Relaxed point defects in La2Zr2O5S2 (I4/mmm)

Each is one defect in a periodic cell, named by the atoms that it adds and removes. Nearby atoms may have rearranged, and its site needn't be the most stable one. Unless it was free, the lattice is the bulk crystal's, which may come from another functional.

N in place of one O atom (La18NO44S18Zr18, charge -1), relaxed in r2SCAN:
99
Lattice="12.1281 0 0 0 12.1281 0 6.0641 6.0641 12.1141" pbc="T T T"
Zr 12.128 3.987 1.949
Zr 12.128 12.185 1.948
Zr 4.038 4.047 1.957
Zr 8.089 4.047 1.957
Zr 4.044 8.087 1.954
Zr 8.083 8.088 1.954
Zr 12.127 8.087 1.962
Zr 4.038 12.126 1.957
Zr 8.089 12.126 1.957
O 4.04 2.022 2.486
O 8.088 2.022 2.486
N 12.128 2.022 2.539
O 6.064 4.04 2.503
O 2.037 4.09 2.506
O 10.091 4.09 2.505
O 4.061 6.071 2.496
O 8.066 6.071 2.495
O 12.127 6.088 2.54
O 2.029 8.086 2.497
O 6.063 8.086 2.502
O 10.098 8.087 2.496
O 4.061 10.102 2.497
O 8.066 10.103 2.497
O 12.127 10.085 2.542
O 2.036 12.081 2.507
O 6.064 12.133 2.504
O 10.091 12.083 2.507
La 6.062 6.063 4.131
La 10.12 6.062 4.124
La 14.134 6.062 4.125
La 6.064 10.109 4.134
La 10.12 10.108 4.127
La 14.133 10.107 4.128
La 10.15 14.15 4.1
La 14.108 14.149 4.099
La 6.065 14.151 4.133
S 4.043 4.043 4.949
S 8.085 4.043 4.949
S 12.127 4.07 4.995
S 4.042 8.085 4.953
S 8.087 8.088 4.953
S 12.127 8.085 4.979
S 4.043 12.129 4.95
S 8.085 12.129 4.95
S 12.128 12.101 4.995
S 6.063 6.065 7.157
S 10.104 6.069 7.172
S 14.155 6.068 7.171
S 6.066 10.11 7.157
S 10.102 10.105 7.171
S 14.154 10.104 7.171
S 6.064 14.149 7.157
S 10.109 14.148 7.17
S 14.148 14.149 7.17
La 4.042 4.043 7.967
La 8.086 4.044 7.965
La 12.127 4.046 7.973
La 4.046 8.087 7.971
La 8.088 8.089 7.972
La 12.129 8.085 7.977
La 4.042 12.129 7.968
La 8.085 12.132 7.969
La 12.128 12.126 7.974
O 8.088 6.063 9.608
O 12.128 6.065 9.616
O 16.17 6.063 9.607
O 6.065 8.086 9.599
O 10.107 8.086 9.619
O 14.151 8.085 9.618
O 8.088 10.108 9.607
O 12.128 10.105 9.615
O 16.17 10.108 9.607
O 6.064 12.133 9.603
O 10.105 12.128 9.615
O 14.151 12.128 9.615
O 12.128 14.15 9.618
O 16.172 14.15 9.612
O 8.084 14.151 9.612
O 6.064 16.167 9.601
O 10.105 16.171 9.614
O 14.15 16.171 9.614
Zr 6.065 6.064 10.155
Zr 10.105 6.063 10.158
Zr 14.152 6.063 10.158
Zr 6.065 10.107 10.156
Zr 10.105 10.108 10.159
Zr 14.152 10.107 10.158
Zr 6.064 14.15 10.162
Zr 10.106 14.15 10.155
Zr 14.151 14.149 10.154
O 6.065 6.063 12.089
O 6.064 10.109 12.09
O 10.106 10.112 12.112
O 14.149 10.111 12.111
O 6.063 14.151 12.112
O 10.106 14.151 12.109
O 14.149 14.151 12.109
O 10.106 18.188 12.112
O 14.15 18.188 12.111

N in place of one O atom (La18NO44S18Zr18, charge +1), loosely relaxed in r2SCAN:
99
Lattice="12.1281 0 0 0 12.1281 0 6.0641 6.0641 12.1141" pbc="T T T"
O 4.036 4.026 0.012
O 8.092 4.026 0.012
O 4.036 8.085 0.004
O 8.092 8.087 0.004
O 12.128 8.096 0.007
O 12.128 3.905 0.114
Zr 4.051 8.055 1.95
Zr 8.078 8.055 1.949
Zr 12.129 11.986 1.885
Zr 4.053 12.101 1.929
Zr 8.078 12.101 1.927
Zr 4.054 4.028 1.958
Zr 8.073 4.029 1.957
Zr 12.128 8.032 1.951
Zr 12.128 4.011 2.085
O 2.058 11.959 2.393
O 10.072 11.959 2.394
O 4.066 2.001 2.523
O 8.063 2.001 2.523
O 2.022 3.947 2.542
O 10.106 3.949 2.541
O 6.064 4.03 2.499
O 4.018 6.034 2.512
O 8.108 6.034 2.512
O 12.129 5.984 2.46
O 6.065 8.023 2.503
O 2.023 8.055 2.503
O 10.106 8.054 2.501
O 12.129 10.026 2.511
O 4.081 10.066 2.502
O 8.051 10.066 2.5
O 6.066 12.098 2.518
N 12.13 13.699 3.144
La 6.063 6.073 4.149
La 2.061 10.096 4.066
La 6.071 10.097 4.134
La 10.069 10.091 4.065
La 6.063 14.116 4.135
La 10.094 6.069 4.18
La 14.162 6.069 4.18
La 2.19 14.212 4.238
La 9.943 14.215 4.236
S 12.129 12.54 4.524
S 12.129 8.094 4.926
S 4.096 4.084 4.989
S 8.03 4.085 4.987
S 12.128 4.097 4.972
S 4.036 8.093 4.956
S 8.093 8.092 4.957
S 4.052 12.101 4.959
S 8.079 12.103 4.959
S 10.164 10.191 7.104
S 14.094 10.187 7.105
S 6.064 6.099 7.177
S 10.096 6.082 7.164
S 14.159 6.084 7.163
S 6.065 10.127 7.162
S 6.063 14.144 7.178
S 10.11 14.147 7.192
S 14.147 14.149 7.191
La 4.052 4.062 7.995
La 8.073 4.062 7.995
La 12.129 4.067 7.976
La 4.042 8.117 7.97
La 8.089 8.119 7.97
La 12.127 8.112 7.952
La 4.053 12.132 7.996
La 8.073 12.132 7.999
La 12.131 12.165 8.101
O 8.092 6.094 9.599
O 12.127 6.089 9.583
O 16.164 6.096 9.598
O 6.064 8.128 9.604
O 10.111 8.12 9.581
O 14.144 8.12 9.579
O 8.08 10.121 9.635
O 12.128 10.142 9.632
O 16.175 10.12 9.633
O 10.114 12.142 9.639
O 14.144 12.142 9.641
O 8.082 14.165 9.622
O 12.128 14.162 9.639
O 16.173 14.163 9.621
O 6.064 16.188 9.62
O 10.103 16.193 9.613
O 14.151 16.193 9.613
O 6.062 12.121 9.674
Zr 6.064 6.101 10.12
Zr 10.112 6.092 10.142
Zr 14.144 6.091 10.14
Zr 6.064 10.104 10.248
Zr 10.101 10.116 10.179
Zr 14.154 10.116 10.179
Zr 6.063 14.158 10.165
Zr 10.095 14.178 10.17
Zr 14.16 14.179 10.17
O 10.143 6.086 12.092
O 14.114 6.086 12.091
O 6.064 6.182 12.064

N in place of one O atom (La18NO44S18Zr18, atomic moments summing to 0.5 μB), loosely relaxed in r2SCAN:
99
Lattice="12.1281 0 0 0 12.1281 0 6.0641 6.0641 12.1141" pbc="T T T"
O 4.045 4.009 0.013
O 8.083 4.008 0.013
O 4.042 8.07 0.024
O 8.087 8.069 0.023
O 12.128 8.065 0.012
O 4.048 12.13 0.036
O 8.08 12.131 0.035
N 12.129 0.689 0.075
O 12.13 1.796 1.003
Zr 12.128 3.931 1.847
Zr 4.036 3.99 1.965
Zr 8.092 3.991 1.965
Zr 4.035 8.043 1.976
Zr 8.093 8.043 1.975
Zr 12.128 8.02 1.959
Zr 4.043 12.101 1.989
Zr 8.085 12.102 1.988
Zr 12.128 12.139 2.087
O 1.99 3.887 2.484
O 10.138 3.888 2.484
O 6.064 4.019 2.51
O 4.006 6.008 2.503
O 8.121 6.008 2.504
O 12.129 5.962 2.475
O 2.015 8.03 2.515
O 6.064 8.03 2.514
O 10.113 8.028 2.514
O 4.022 10.071 2.519
O 8.108 10.071 2.518
O 12.128 10.058 2.474
O 6.064 12.071 2.531
O 4.089 1.984 2.553
O 8.039 1.984 2.553
O 2.03 12.146 2.581
O 10.099 12.147 2.579
La 10.132 5.996 4.121
La 14.126 5.996 4.121
La 10.107 10.063 4.149
La 6.064 6.027 4.15
La 6.066 10.064 4.156
La 14.149 10.064 4.151
La 6.065 14.127 4.165
La 10.025 14.115 4.257
La 14.23 14.114 4.257
S 12.128 3.936 4.92
S 12.128 8.038 4.945
S 12.127 12.133 4.944
S 4.047 4.038 4.979
S 8.081 4.039 4.979
S 4.032 8.042 4.953
S 8.096 8.043 4.954
S 4.065 12.083 4.994
S 8.064 12.083 4.994
S 6.064 6.069 7.182
S 10.114 6.056 7.162
S 14.141 6.056 7.162
S 6.064 10.11 7.155
S 10.117 10.115 7.162
S 14.138 10.115 7.163
S 6.063 14.201 7.192
S 10.102 14.165 7.209
S 14.154 14.165 7.209
La 4.055 4.086 8.04
La 8.072 4.085 8.041
La 12.127 4.059 8.005
La 4.039 8.097 7.979
La 8.089 8.096 7.978
La 12.126 8.085 7.988
La 4.045 12.146 7.99
La 8.083 12.147 7.989
La 12.127 12.134 8.007
O 8.097 6.108 9.636
O 12.127 6.08 9.632
O 16.159 6.11 9.637
O 6.065 8.139 9.567
O 10.118 8.1 9.617
O 14.137 8.101 9.616
O 8.093 10.131 9.61
O 12.128 10.127 9.623
O 16.163 10.131 9.61
O 10.112 12.14 9.631
O 14.144 12.14 9.631
O 6.064 12.165 9.556
O 8.086 14.172 9.64
O 12.128 14.168 9.636
O 16.169 14.171 9.638
O 6.063 16.225 9.738
O 10.104 16.191 9.651
O 14.152 16.191 9.651
Zr 6.064 10.171 10.141
Zr 10.105 6.084 10.194
Zr 14.151 6.085 10.193
Zr 10.106 10.114 10.171
Zr 14.149 10.114 10.171
Zr 6.064 14.191 10.177
Zr 10.105 14.161 10.183
Zr 14.15 14.161 10.182
Zr 6.063 6.199 10.251
O 6.063 10.427 12.06
